Relaxed structures from a DFT study of B on C's site at the Si core of the basal 90° Shockley partial in SiC (P63mc)

They can include metastable forms and reference structures, such as a clean host or a free molecule. Learned potentials proposed many of the starting structures, and made any amorphous part.

The defect in the dipole's cell (BC447Si448, charge -1), relaxed in r2SCAN:
896
Lattice="19.5527 -20.1928 -1.5565 17.7566 20.1928 1.5522 0 0 12.3107" pbc="T T T"
Si 8.975 -2.386 -0.185
C 8.89 -5.504 -0.063
C 17.578 -17.967 -0.014
Si 19.371 -17.342 -0.009
C 19.454 -15.452 -0.01
Si 15.938 -14.795 -0.011
Si 21.244 -14.824 -0.011
C 15.966 -12.906 -0.012
C 21.283 -12.925 -0.014
Si 14.205 -12.275 -0.012
Si 19.513 -12.288 -0.011
Si 24.851 -12.308 -0.018
C 14.198 -10.402 -0.014
C 19.518 -10.396 -0.012
C 24.87 -10.397 -0.017
Si 12.427 -9.79 -0.015
Si 17.742 -9.768 -0.011
Si 23.081 -9.758 -0.018
Si 28.439 -9.762 -0.018
C 12.41 -7.916 -0.019
C 17.72 -7.873 -0.01
C 23.078 -7.843 -0.013
C 28.446 -7.831 -0.01
Si 8.883 -7.353 -0.035
Si 14.171 -7.283 -0.013
Si 19.493 -7.244 -0.007
Si 24.858 -7.201 -0.008
Si 30.235 -7.206 -0.017
C 14.129 -5.405 -0.009
C 19.435 -5.349 -0.008
C 24.83 -5.284 -0.004
C 30.261 -5.288 -0.021
Si 10.645 -4.887 -0.019
Si 5.409 -4.812 -0.021
Si 15.875 -4.749 -0.007
Si 21.201 -4.704 -0.009
Si 32.08 -4.689 -0.012
Si 26.617 -4.619 0.031
C 10.654 -3.056 -0.009
C 5.491 -2.928 -0.019
C 15.774 -2.857 0
C 21.084 -2.806 -0.012
C 32.163 -2.783 -0.016
Si 13.99 -2.255 0.003
Si 3.791 -2.239 0.01
Si 19.266 -2.197 -0.006
Si 24.64 -2.115 0.012
Si 30.374 -2.107 -0.029
C 13.786 -0.366 0.027
C 19.055 -0.31 -0.003
C 36.011 -0.305 -0.006
C 26.563 -2.682 0.091
C 4.056 -0.349 0.071
Si 5.933 0.243 0.122
Si 11.992 0.228 0.071
Si 27.168 0.538 0.371
Si 9.407 0.204 1.202
C 8.073 -3.028 1.363
Si 25.076 0.536 1.404
C 8.97 2.094 1.413
C 20.231 -17.984 1.533
C 22.122 -15.476 1.526
C 16.804 -15.434 1.527
Si 23.919 -14.851 1.523
Si 18.584 -14.808 1.528
C 13.323 -12.882 1.528
C 18.619 -12.915 1.526
C 23.954 -12.941 1.522
Si 16.856 -12.281 1.526
Si 22.175 -12.291 1.531
C 11.546 -10.41 1.526
C 16.846 -10.398 1.521
C 22.193 -10.393 1.498
C 27.554 -10.409 1.516
Si 9.772 -9.807 1.524
Si 15.08 -9.777 1.524
Si 20.412 -9.765 1.533
Si 25.771 -9.757 1.522
C 9.764 -7.942 1.511
C 15.06 -7.893 1.524
C 20.393 -7.859 1.531
C 25.768 -7.83 1.527
Si 11.53 -7.325 1.526
Si 16.825 -7.258 1.529
Si 22.172 -7.221 1.529
Si 27.549 -7.189 1.534
C 6.257 -5.456 1.516
C 11.509 -5.464 1.529
C 16.771 -5.37 1.531
C 22.117 -5.322 1.527
C 27.558 -5.266 1.546
Si 8.03 -4.877 1.457
Si 13.243 -4.787 1.529
Si 18.527 -4.725 1.531
Si 23.891 -4.675 1.534
Si 29.383 -4.656 1.532
C 2.889 -2.872 1.541
C 13.168 -2.896 1.541
C 18.411 -2.829 1.533
C 23.775 -2.778 1.535
C 29.454 -2.758 1.533
Si 6.374 -2.358 1.526
Si 11.397 -2.311 1.526
Si 16.611 -2.217 1.541
Si 21.937 -2.175 1.533
Si 33.116 -2.173 1.527
C 21.692 -0.29 1.53
C 33.36 -0.281 1.5
Si 19.893 0.329 1.54
Si 35.161 0.337 1.524
Si 29.925 0.395 1.524
C 3.355 2.189 1.55
C 14.384 2.178 1.55
C 19.725 2.223 1.542
Si 5.183 2.797 1.544
Si 10.754 2.757 1.515
Si 16.155 2.822 1.545
Si 21.468 2.867 1.54
Si 31.856 2.894 1.544
C 5.25 4.695 1.535
C 10.69 4.659 1.53
C 16.069 4.713 1.542
C 21.396 4.752 1.545
C 31.918 4.779 1.543
Si 7.056 5.309 1.508
Si 12.47 5.316 1.539
Si 17.838 5.356 1.542
Si 28.425 5.459 1.548
C 7.08 7.229 1.526
C 12.447 7.226 1.54
C 17.799 7.252 1.543
C 23.118 7.285 1.547
C 28.424 7.323 1.543
Si 10.656 7.854 1.537
Si 16.014 7.871 1.543
Si 21.341 7.889 1.544
Si 26.65 7.917 1.548
C 10.665 9.772 1.539
C 16.009 9.765 1.544
C 21.328 9.767 1.542
C 26.642 9.777 1.538
Si 14.231 10.402 1.544
Si 19.558 10.397 1.543
Si 24.867 10.384 1.54
C 14.252 12.309 1.546
C 19.572 12.288 1.544
C 24.865 12.251 1.535
Si 16.04 12.93 1.546
Si 21.347 12.9 1.542
C 16.096 14.824 1.549
C 21.389 14.781 1.543
Si 17.891 15.45 1.549
Si 27.659 -2.092 1.607
C 11.157 -0.422 1.592
C 1.345 -0.319 1.55
C 16.392 -0.33 1.558
Si 3.153 0.302 1.567
Si 14.572 0.285 1.583
C 30.081 2.289 1.558
C 24.909 2.389 1.551
Si 26.661 2.993 1.602
C 26.663 4.848 1.574
Si 23.146 5.406 1.551
C 18.005 17.345 1.555
Si 16.256 17.995 1.552
C 28.154 -0.237 1.737
C 6.746 -0.525 1.758
C 8.279 -0.528 2.471
Si 8.809 -2.357 2.906
C 24.897 -10.398 3.046
Si 23.096 -9.75 3.048
Si 8.883 -7.34 3.045
C 8.879 -5.48 3.02
Si 10.619 -4.832 3.049
Si 24.681 -2.119 3.045
C 24.409 -0.234 3.001
C 30.818 -0.248 3.014
Si 22.553 0.361 3.049
Si 7.943 2.719 2.971
C 7.957 4.64 3.025
C 17.572 -17.968 3.066
Si 19.365 -17.343 3.07
C 19.447 -15.458 3.066
Si 15.949 -14.781 3.067
Si 21.238 -14.83 3.061
C 15.974 -12.898 3.067
C 21.274 -12.949 3.052
Si 14.209 -12.277 3.068
Si 19.516 -12.284 3.066
Si 24.853 -12.308 3.063
C 14.202 -10.404 3.066
C 19.49 -10.395 3.053
Si 12.431 -9.795 3.064
Si 17.734 -9.769 3.06
Si 28.433 -9.762 3.064
C 12.416 -7.926 3.059
C 17.714 -7.873 3.066
C 23.088 -7.82 3.05
C 28.443 -7.831 3.074
Si 14.174 -7.285 3.063
Si 19.487 -7.238 3.071
Si 24.858 -7.195 3.064
Si 30.233 -7.207 3.075
C 14.133 -5.406 3.064
C 19.431 -5.345 3.067
C 24.837 -5.28 3.068
C 30.263 -5.289 3.084
Si 5.409 -4.818 3.065
Si 15.876 -4.747 3.07
Si 21.2 -4.71 3.072
Si 32.086 -4.697 3.074
Si 26.622 -4.618 3.076
C 5.497 -2.941 3.072
C 10.576 -2.937 3.056
C 15.771 -2.852 3.078
C 21.079 -2.813 3.071
C 32.182 -2.802 3.078
C 26.573 -2.684 3.078
Si 3.786 -2.248 3.08
Si 13.981 -2.248 3.085
Si 19.264 -2.2 3.074
Si 30.411 -2.111 3.07
C 3.974 -0.352 3.11
C 13.701 -0.366 3.14
C 19.046 -0.313 3.072
C 36.001 -0.303 3.075
Si 5.767 0.24 3.145
Si 0.504 0.321 3.093
Si 17.248 0.311 3.085
Si 32.562 0.361 3.052
C 6.071 2.127 3.066
C 11.664 2.119 3.086
C 17.071 2.206 3.082
C 22.353 2.249 3.081
C 32.708 2.255 3.076
C 27.525 2.379 3.148
Si 2.489 2.828 3.091
Si 13.454 2.782 3.089
Si 18.825 2.844 3.079
Si 24.069 2.931 3.101
Si 34.484 2.871 3.077
Si 29.275 3 3.093
C 13.379 4.681 3.08
C 18.741 4.732 3.081
C 24.029 4.803 3.101
C 29.298 4.852 3.083
Si 9.759 5.279 3.064
Si 15.158 5.336 3.082
Si 20.5 5.375 3.082
Si 25.782 5.446 3.107
Si 31.069 5.437 3.082
C 9.762 7.207 3.074
C 15.124 7.239 3.082
C 20.463 7.264 3.082
C 25.768 7.313 3.091
Si 7.979 7.863 3.069
Si 13.334 7.861 3.081
Si 18.683 7.879 3.081
Si 23.993 7.905 3.086
Si 29.31 7.919 3.082
C 13.335 9.767 3.083
C 18.673 9.766 3.082
C 23.982 9.772 3.08
Si 11.554 10.419 3.081
Si 16.899 10.4 3.082
Si 22.211 10.392 3.081
C 11.57 12.343 3.085
C 16.919 12.298 3.084
C 22.216 12.271 3.08
Si 18.699 12.919 3.084
Si 23.99 12.869 3.073
Si 13.366 12.951 3.084
C 18.753 14.808 3.087
C 13.412 14.852 3.085
Si 20.539 15.428 3.084
Si 15.221 15.467 3.087
C 15.328 17.365 3.088
Si 18.911 17.979 3.094
Si 11.822 0.219 3.187
Si 27.874 0.566 3.443
Si 8.34 0.214 4.293
C 8.058 -3.007 4.496
Si 29.968 0.541 4.472
C 8.798 2.08 4.502
C 20.23 -17.983 4.607
Si 22.038 -17.36 4.61
C 22.119 -15.472 4.603
C 16.802 -15.436 4.606
Si 23.926 -14.856 4.597
Si 18.585 -14.809 4.607
C 23.97 -12.968 4.597
C 13.32 -12.889 4.607
C 18.622 -12.915 4.606
Si 16.86 -12.28 4.607
Si 22.179 -12.313 4.602
C 11.547 -10.41 4.603
C 16.852 -10.397 4.606
B 22.193 -10.392 4.605
C 27.545 -10.41 4.599
Si 9.772 -9.808 4.598
Si 15.083 -9.775 4.605
Si 20.388 -9.755 4.606
Si 25.756 -9.757 4.603
C 9.765 -7.944 4.584
C 15.059 -7.89 4.604
C 20.372 -7.835 4.607
C 25.76 -7.826 4.607
Si 11.528 -7.323 4.589
Si 16.825 -7.258 4.606
Si 22.171 -7.244 4.607
Si 27.54 -7.181 4.613
C 6.257 -5.462 4.597
C 11.507 -5.458 4.582
C 16.771 -5.37 4.609
C 22.126 -5.326 4.608
C 27.536 -5.242 4.625
Si 8.021 -4.868 4.556
Si 13.249 -4.799 4.603
Si 18.528 -4.726 4.61
Si 23.901 -4.67 4.606
Si 29.337 -4.605 4.609
C 2.891 -2.866 4.621
C 13.182 -2.918 4.613
C 18.41 -2.831 4.613
C 23.809 -2.763 4.599
C 29.337 -2.629 4.605
Si 11.416 -2.364 4.626
Si 6.377 -2.299 4.609
Si 16.613 -2.217 4.617
Si 21.949 -2.173 4.603
Si 33.127 -2.174 4.609
C 1.36 -0.32 4.641
C 16.406 -0.33 4.624
C 21.692 -0.29 4.58
C 33.36 -0.283 4.607
Si 14.597 0.286 4.64
Si 19.892 0.328 4.602
Si 35.158 0.337 4.617
Si 25.117 0.388 4.6
C 3.369 2.183 4.634
C 14.399 2.18 4.623
C 19.72 2.222 4.616
C 24.956 2.288 4.632
C 30.138 2.391 4.621
Si 10.684 2.685 4.598
Si 5.203 2.78 4.626
Si 16.162 2.825 4.621
Si 21.462 2.866 4.617
Si 31.89 2.937 4.618
C 10.657 4.618 4.61
C 5.259 4.678 4.612
C 16.073 4.715 4.619
C 21.393 4.753 4.621
C 26.661 4.835 4.649
C 31.938 4.808 4.619
Si 7.063 5.295 4.588
Si 12.453 5.296 4.616
Si 17.841 5.358 4.62
Si 23.14 5.418 4.627
Si 28.425 5.448 4.631
C 7.085 7.219 4.602
C 12.438 7.215 4.617
C 17.8 7.253 4.62
C 23.114 7.293 4.624
C 28.424 7.317 4.623
Si 10.653 7.854 4.614
Si 16.015 7.871 4.62
Si 21.339 7.892 4.622
Si 26.651 7.915 4.626
C 10.662 9.772 4.618
C 16.009 9.766 4.621
C 21.327 9.769 4.62
C 26.642 9.775 4.616
Si 14.23 10.405 4.621
Si 19.557 10.398 4.621
Si 24.868 10.386 4.617
C 14.252 12.312 4.623
C 19.571 12.287 4.622
C 24.866 12.256 4.612
Si 16.04 12.931 4.623
Si 21.346 12.899 4.62
C 16.095 14.825 4.625
C 21.389 14.779 4.621
Si 17.891 15.452 4.626
C 18.004 17.348 4.632
Si 16.252 17.995 4.629
Si 27.379 -2.062 4.673
C 6.595 -0.405 4.687
Si 3.18 0.297 4.667
Si 26.667 2.974 4.676
C 11.026 -0.535 4.836
C 26.892 -0.229 4.798
C 9.483 -0.555 5.513
Si 8.975 -2.386 5.97
C 17.576 -17.969 6.141
Si 19.369 -17.344 6.146
C 19.45 -15.459 6.145
Si 15.939 -14.795 6.144
Si 21.241 -14.831 6.149
C 15.968 -12.906 6.144
Si 14.206 -12.275 6.144
Si 19.518 -12.284 6.144
Si 24.851 -12.306 6.13
C 14.2 -10.401 6.143
Si 12.428 -9.79 6.142
Si 28.434 -9.763 6.14
C 12.41 -7.916 6.137
C 17.715 -7.871 6.147
C 28.444 -7.831 6.146
Si 8.883 -7.353 6.12
Si 14.171 -7.283 6.143
Si 19.488 -7.237 6.143
Si 30.233 -7.207 6.138
C 8.89 -5.504 6.092
C 14.13 -5.405 6.147
C 30.261 -5.288 6.135
Si 10.645 -4.887 6.136
Si 5.409 -4.812 6.134
Si 15.876 -4.749 6.149
Si 21.203 -4.708 6.145
Si 32.08 -4.69 6.144
C 10.654 -3.056 6.146
C 5.491 -2.927 6.136
C 21.085 -2.808 6.144
C 32.163 -2.784 6.139
Si 19.266 -2.198 6.15
Si 30.374 -2.107 6.127
C 24.232 -0.258 6.103
C 36.011 -0.306 6.149
C 30.641 -0.216 6.079
Si 22.488 0.352 6.129
Si 32.495 0.372 6.124
C 11.691 2.12 6.142
Si 7.953 2.723 6.09
C 7.96 4.642 6.125
Si 9.759 5.283 6.144
Si 7.977 7.863 6.146
C 21.275 -12.95 6.154
C 19.491 -10.394 6.158
C 24.895 -10.397 6.159
Si 17.735 -9.768 6.151
Si 23.096 -9.749 6.161
C 23.088 -7.82 6.164
Si 24.857 -7.194 6.15
C 19.433 -5.343 6.151
C 24.834 -5.277 6.152
Si 26.619 -4.616 6.186
C 15.774 -2.857 6.156
C 26.565 -2.68 6.247
Si 13.99 -2.255 6.158
Si 3.791 -2.238 6.166
Si 24.641 -2.115 6.167
C 13.786 -0.366 6.182
C 4.056 -0.348 6.226
C 19.056 -0.311 6.153
Si 11.992 0.228 6.226
Si 0.5 0.322 6.167
Si 17.242 0.311 6.166
C 6.101 2.137 6.183
C 17.069 2.205 6.162
C 22.345 2.249 6.152
C 32.696 2.256 6.155
C 27.512 2.356 6.227
Si 13.466 2.794 6.153
Si 18.825 2.842 6.159
Si 24.064 2.936 6.154
Si 29.266 2.948 6.176
Si 34.48 2.868 6.158
C 13.384 4.688 6.155
C 18.741 4.73 6.159
C 24.027 4.805 6.159
C 29.291 4.821 6.169
Si 15.161 5.339 6.156
Si 20.501 5.374 6.161
Si 25.781 5.444 6.181
Si 31.062 5.426 6.16
C 9.762 7.209 6.152
C 15.126 7.241 6.158
C 20.463 7.264 6.161
C 25.768 7.311 6.167
Si 13.335 7.86 6.156
Si 18.683 7.879 6.16
Si 23.993 7.905 6.163
Si 29.31 7.92 6.16
C 13.336 9.765 6.158
C 18.672 9.766 6.16
C 23.983 9.771 6.157
Si 11.556 10.414 6.158
Si 16.898 10.4 6.16
Si 22.211 10.391 6.158
C 11.576 12.332 6.163
C 16.919 12.298 6.162
C 22.217 12.271 6.158
Si 13.368 12.948 6.164
Si 18.699 12.92 6.161
Si 23.991 12.866 6.153
C 13.418 14.848 6.167
C 18.753 14.809 6.164
Si 20.539 15.431 6.163
Si 15.224 15.466 6.166
C 15.334 17.364 6.169
Si 18.913 17.98 6.174
Si 5.933 0.243 6.277
Si 27.168 0.538 6.526
Si 9.407 0.204 7.358
C 8.073 -3.028 7.518
Si 8.03 -4.877 7.612
Si 25.076 0.536 7.559
C 8.97 2.094 7.568
C 20.231 -17.984 7.688
C 22.122 -15.476 7.687
C 16.804 -15.434 7.683
Si 23.919 -14.851 7.675
Si 18.584 -14.808 7.682
C 13.323 -12.882 7.683
C 18.619 -12.915 7.683
C 23.954 -12.941 7.675
Si 16.856 -12.281 7.683
Si 22.175 -12.291 7.675
C 11.546 -10.41 7.682
C 16.846 -10.398 7.687
C 22.193 -10.393 7.711
C 27.554 -10.409 7.684
Si 9.772 -9.807 7.679
Si 15.08 -9.777 7.685
Si 20.412 -9.765 7.678
Si 25.771 -9.757 7.683
C 9.764 -7.942 7.667
C 15.06 -7.893 7.682
C 20.393 -7.859 7.683
C 25.768 -7.83 7.687
Si 11.53 -7.325 7.681
Si 16.824 -7.258 7.684
Si 22.172 -7.221 7.685
Si 27.549 -7.189 7.69
C 6.257 -5.456 7.671
C 11.509 -5.464 7.684
C 16.771 -5.37 7.688
C 22.117 -5.323 7.69
C 27.558 -5.266 7.702
Si 13.243 -4.787 7.685
Si 18.528 -4.725 7.688
Si 23.891 -4.675 7.688
Si 29.383 -4.656 7.688
C 2.889 -2.872 7.697
C 13.168 -2.896 7.697
C 18.411 -2.829 7.69
C 23.775 -2.778 7.691
C 29.454 -2.758 7.688
Si 6.373 -2.358 7.681
Si 11.398 -2.311 7.681
Si 16.611 -2.217 7.697
Si 21.937 -2.175 7.688
Si 33.116 -2.173 7.682
C 11.157 -0.422 7.747
C 1.345 -0.319 7.706
C 16.392 -0.33 7.714
C 21.692 -0.29 7.686
C 33.359 -0.282 7.656
Si 3.153 0.302 7.723
Si 14.572 0.284 7.738
Si 19.893 0.329 7.695
Si 35.161 0.336 7.679
Si 29.925 0.395 7.679
C 3.354 2.189 7.706
C 14.384 2.178 7.705
C 19.725 2.223 7.697
C 30.081 2.289 7.714
C 24.909 2.389 7.707
Si 5.183 2.794 7.701
Si 10.754 2.757 7.67
Si 16.155 2.822 7.701
Si 21.468 2.867 7.695
Si 31.856 2.895 7.699
C 5.252 4.687 7.694
C 10.69 4.659 7.686
C 16.069 4.713 7.697
C 21.396 4.752 7.7
C 26.663 4.849 7.729
C 31.919 4.78 7.698
Si 7.056 5.309 7.664
Si 12.47 5.316 7.694
Si 17.838 5.356 7.698
Si 23.146 5.406 7.706
Si 28.425 5.459 7.703
C 7.082 7.227 7.683
C 12.446 7.226 7.696
C 17.799 7.252 7.698
C 23.118 7.285 7.702
C 28.424 7.323 7.698
Si 10.655 7.854 7.693
Si 16.013 7.871 7.698
Si 21.341 7.889 7.699
Si 26.65 7.917 7.703
C 10.662 9.772 7.697
C 16.008 9.765 7.699
C 21.328 9.767 7.697
C 26.642 9.778 7.694
Si 14.23 10.402 7.699
Si 19.558 10.397 7.698
Si 24.867 10.384 7.695
C 14.252 12.309 7.702
C 19.572 12.288 7.7
C 24.865 12.251 7.69
Si 16.04 12.93 7.702
Si 21.347 12.9 7.697
C 16.096 14.824 7.704
C 21.389 14.781 7.698
Si 17.891 15.45 7.704
C 18.005 17.345 7.71
Si 16.256 17.994 7.707
Si 27.659 -2.092 7.762
Si 26.661 2.993 7.758
C 6.746 -0.524 7.913
C 28.154 -0.237 7.893
C 8.28 -0.529 8.627
Si 8.809 -2.357 9.061
Si 7.943 2.719 9.127
C 17.573 -17.966 9.221
Si 19.367 -17.341 9.224
C 19.451 -15.451 9.222
Si 15.949 -14.782 9.222
Si 21.242 -14.822 9.22
C 15.973 -12.899 9.223
C 21.282 -12.924 9.221
Si 14.207 -12.277 9.224
Si 19.512 -12.288 9.22
Si 24.853 -12.31 9.211
C 14.2 -10.404 9.224
C 19.517 -10.396 9.223
C 24.872 -10.398 9.221
Si 12.43 -9.795 9.221
Si 17.741 -9.769 9.222
Si 23.082 -9.759 9.226
Si 28.438 -9.761 9.221
C 12.416 -7.926 9.215
C 17.719 -7.874 9.223
C 23.078 -7.843 9.226
C 28.446 -7.83 9.23
Si 8.882 -7.34 9.201
Si 14.173 -7.284 9.219
Si 19.492 -7.245 9.221
Si 24.859 -7.202 9.223
Si 30.235 -7.206 9.231
C 8.878 -5.48 9.175
C 14.132 -5.406 9.22
C 19.434 -5.351 9.226
C 24.832 -5.287 9.225
C 30.263 -5.288 9.239
Si 5.409 -4.818 9.22
Si 10.619 -4.831 9.205
Si 15.875 -4.747 9.226
Si 21.199 -4.706 9.226
Si 32.087 -4.697 9.23
Si 26.62 -4.621 9.231
C 5.497 -2.941 9.228
C 10.576 -2.937 9.211
C 15.77 -2.852 9.233
C 21.078 -2.811 9.227
C 32.182 -2.802 9.234
C 26.571 -2.686 9.234
Si 3.786 -2.248 9.236
Si 13.981 -2.248 9.241
Si 19.263 -2.198 9.23
Si 24.681 -2.119 9.2
Si 30.411 -2.111 9.225
C 19.046 -0.312 9.228
C 36.001 -0.303 9.23
C 24.409 -0.234 9.156
C 30.818 -0.248 9.17
Si 0.504 0.321 9.249
Si 17.248 0.311 9.241
Si 22.553 0.361 9.204
Si 32.562 0.361 9.207
C 6.071 2.127 9.224
C 11.664 2.119 9.241
C 17.071 2.206 9.237
C 22.353 2.25 9.236
C 32.708 2.255 9.232
Si 2.489 2.828 9.249
Si 13.454 2.782 9.245
Si 18.825 2.844 9.234
Si 34.484 2.871 9.231
Si 29.275 3 9.248
C 7.957 4.64 9.182
C 13.379 4.681 9.236
C 18.741 4.732 9.236
C 29.298 4.852 9.238
Si 9.759 5.279 9.22
Si 15.158 5.336 9.237
Si 20.5 5.375 9.238
Si 31.069 5.437 9.237
C 9.762 7.207 9.231
C 15.124 7.239 9.237
C 20.463 7.264 9.238
C 25.768 7.313 9.246
Si 7.979 7.864 9.224
Si 13.334 7.861 9.237
Si 18.683 7.879 9.237
Si 23.993 7.905 9.241
Si 29.31 7.919 9.237
C 13.335 9.767 9.238
C 18.673 9.766 9.237
C 23.982 9.772 9.235
Si 11.554 10.419 9.237
Si 16.899 10.4 9.238
Si 22.211 10.392 9.236
C 11.57 12.343 9.24
C 16.919 12.298 9.239
C 22.216 12.271 9.235
Si 18.699 12.919 9.239
Si 23.99 12.869 9.229
Si 13.366 12.951 9.239
C 18.753 14.808 9.242
C 13.412 14.851 9.24
Si 20.539 15.428 9.24
Si 15.221 15.467 9.242
C 15.328 17.365 9.244
Si 18.911 17.979 9.25
C 3.974 -0.352 9.265
C 13.701 -0.366 9.295
Si 5.767 0.24 9.302
Si 11.822 0.219 9.342
C 27.524 2.379 9.304
Si 24.069 2.931 9.256
C 24.029 4.803 9.256
Si 25.782 5.446 9.263
Si 27.874 0.565 9.598
Si 8.341 0.213 10.449
Si 29.968 0.54 10.628
C 9.764 -7.945 10.739
Si 11.528 -7.322 10.745
C 11.507 -5.458 10.737
Si 8.021 -4.868 10.711
C 8.058 -3.008 10.651
C 21.692 -0.289 10.735
C 8.798 2.08 10.658
Si 7.064 5.295 10.743
C 20.23 -17.981 10.762
Si 22.039 -17.359 10.766
C 22.12 -15.468 10.759
C 16.803 -15.436 10.761
Si 18.584 -14.809 10.762
Si 23.919 -14.848 10.752
C 13.319 -12.89 10.762
C 18.621 -12.915 10.761
C 23.954 -12.939 10.752
Si 16.857 -12.282 10.762
Si 22.177 -12.294 10.757
C 11.545 -10.41 10.758
C 16.856 -10.398 10.762
C 22.192 -10.395 10.76
C 27.544 -10.41 10.755
Si 9.771 -9.808 10.754
Si 15.083 -9.776 10.76
Si 20.41 -9.764 10.761
Si 25.762 -9.756 10.758
C 15.061 -7.891 10.759
C 20.393 -7.86 10.762
C 25.764 -7.829 10.763
Si 16.826 -7.258 10.762
Si 22.172 -7.224 10.762
Si 27.544 -7.18 10.768
C 6.257 -5.462 10.752
C 16.771 -5.371 10.764
C 22.124 -5.322 10.764
C 27.535 -5.243 10.781
Si 13.249 -4.798 10.759
Si 18.527 -4.728 10.765
Si 23.902 -4.669 10.762
Si 29.338 -4.605 10.764
C 2.891 -2.867 10.776
C 13.182 -2.918 10.768
C 18.41 -2.832 10.768
C 23.808 -2.763 10.754
C 29.337 -2.63 10.76
Si 11.416 -2.364 10.781
Si 6.377 -2.299 10.764
Si 16.612 -2.218 10.772
Si 21.949 -2.171 10.758
Si 33.127 -2.174 10.764
Si 27.378 -2.064 10.829
C 6.595 -0.405 10.843
C 1.36 -0.319 10.796
C 16.406 -0.33 10.779
C 33.36 -0.282 10.762
Si 3.181 0.297 10.823
Si 14.597 0.286 10.796
Si 19.892 0.329 10.757
Si 35.159 0.338 10.772
Si 25.117 0.388 10.755
C 3.369 2.184 10.791
C 14.4 2.18 10.778
C 19.72 2.223 10.772
C 24.956 2.288 10.788
C 30.138 2.391 10.777
Si 10.684 2.684 10.754
Si 5.203 2.782 10.783
Si 16.162 2.825 10.776
Si 21.462 2.867 10.772
Si 31.89 2.937 10.773
Si 26.667 2.974 10.831
C 10.658 4.619 10.765
C 5.257 4.685 10.771
C 16.073 4.715 10.775
C 21.393 4.753 10.776
C 26.661 4.835 10.805
C 31.938 4.808 10.774
Si 12.453 5.296 10.771
Si 17.841 5.358 10.775
Si 23.14 5.418 10.782
Si 28.425 5.448 10.787
C 7.082 7.221 10.759
C 12.439 7.215 10.773
C 17.801 7.253 10.776
C 23.114 7.293 10.779
C 28.424 7.316 10.778
Si 10.654 7.855 10.77
Si 16.015 7.871 10.775
Si 21.339 7.892 10.777
Si 26.651 7.915 10.782
C 10.665 9.773 10.776
C 16.009 9.766 10.776
C 21.327 9.769 10.775
C 26.641 9.775 10.771
Si 14.231 10.405 10.776
Si 19.557 10.398 10.776
Si 24.868 10.386 10.772
C 14.252 12.312 10.778
C 19.571 12.287 10.777
C 24.866 12.256 10.767
Si 16.04 12.931 10.778
Si 21.346 12.899 10.775
C 16.095 14.825 10.78
C 21.388 14.779 10.777
Si 17.891 15.452 10.781
C 18.004 17.348 10.788
Si 16.253 17.995 10.785
C 11.026 -0.535 10.991
C 26.892 -0.231 10.954
C 9.483 -0.555 11.669
C 30.641 -0.216 12.235
Si 7.954 2.723 12.246
C 24.232 -0.258 12.259
Si 0.5 0.323 12.322
Si 17.242 0.311 12.321
Si 22.488 0.352 12.285
Si 32.496 0.372 12.28
C 6.101 2.138 12.339
C 11.691 2.12 12.297
C 17.069 2.205 12.318
C 22.345 2.249 12.307
C 32.697 2.256 12.31
Si 13.467 2.794 12.308
Si 18.825 2.842 12.314
Si 24.064 2.936 12.31
Si 29.266 2.948 12.331
Si 34.481 2.868 12.313
C 7.96 4.644 12.281
C 13.384 4.688 12.311
C 18.741 4.731 12.315
C 24.026 4.805 12.314
C 29.291 4.82 12.324
Si 9.76 5.283 12.299
Si 15.161 5.339 12.312
Si 20.501 5.374 12.316
Si 25.781 5.444 12.336
Si 31.062 5.425 12.315
C 9.762 7.21 12.307
C 15.126 7.24 12.313
C 20.463 7.264 12.316
C 25.768 7.311 12.323
Si 7.978 7.863 12.302
Si 13.336 7.86 12.311
Si 18.683 7.879 12.315
Si 23.993 7.905 12.318
Si 29.309 7.92 12.315
C 13.338 9.765 12.313
C 18.672 9.766 12.315
C 23.982 9.771 12.312
Si 11.559 10.414 12.314
Si 16.899 10.4 12.315
Si 22.211 10.391 12.314
C 11.577 12.332 12.318
C 16.919 12.298 12.317
C 22.217 12.271 12.313
Si 13.369 12.949 12.319
Si 18.699 12.92 12.317
Si 23.991 12.866 12.308
C 13.418 14.848 12.322
C 18.753 14.809 12.319
Si 20.539 15.43 12.318
Si 15.224 15.466 12.321
C 15.334 17.364 12.324
Si 18.913 17.98 12.33
C 27.512 2.356 12.383
